Relaxed surfaces of HgMoO4 (I41/a)

Miller indices refer to the conventional cell with roughly a = 5.3 Å, c = 11.7 Å. A slab's termination, or an adsorbate's site, needn't be the most stable one. Unless it was free, the lattice is the bulk crystal's, which may come from another functional.

A (001) slab (8 Hg, 8 Mo and 32 O atoms), relaxed in r2SCAN with the first 16 atoms held:
48
Lattice="5.2482 0 0 0 10.4964 0 0 0 25.028" pbc="T T F"
Hg 1.312 0 11.099
Mo 3.936 2.624 11.099
Hg 1.312 5.248 11.099
Mo 3.936 7.872 11.099
O 4.735 1.369 12.079
O 3.137 3.879 12.079
O 4.735 6.617 12.079
O 3.137 9.127 12.079
O 2.111 1.369 12.949
O 0.513 3.879 12.949
O 2.111 6.617 12.949
O 0.513 9.127 12.949
Hg 3.936 0 13.929
Mo 1.312 2.624 13.929
Hg 3.936 5.248 13.929
Mo 1.312 7.872 13.929
O 4.379 9.775 7.092
O 4.733 4.157 7.303
O 2.981 6.437 7.298
O 2.7 1.523 7.36
Mo 3.627 0.281 8.243
Hg 1.122 2.761 8.238
Mo 3.875 5.319 8.298
Hg 1.334 7.87 8.414
O 5.212 6.25 9.143
O 2.421 9.68 9.121
O 4.985 1.019 9.173
O 2.632 4.413 9.234
O 5.148 3.546 10.135
O 2.709 7.001 10.149
O 5.101 8.784 10.119
O 2.642 1.797 10.195
O 0.021 7.046 14.837
O 0.081 1.753 14.876
O 2.474 3.538 14.911
O 2.527 8.793 14.89
O 0.008 9.661 15.794
O 2.581 1.006 15.878
O 5.042 4.433 15.903
O 2.364 6.266 15.852
Hg 3.955 2.623 16.613
Mo 1.247 0.079 16.729
Mo 1.003 5.528 16.779
Hg 3.744 8.009 16.785
O 0.35 1.199 17.725
O 0.078 6.771 17.663
O 2.11 9.417 17.723
O 1.755 4.523 17.929
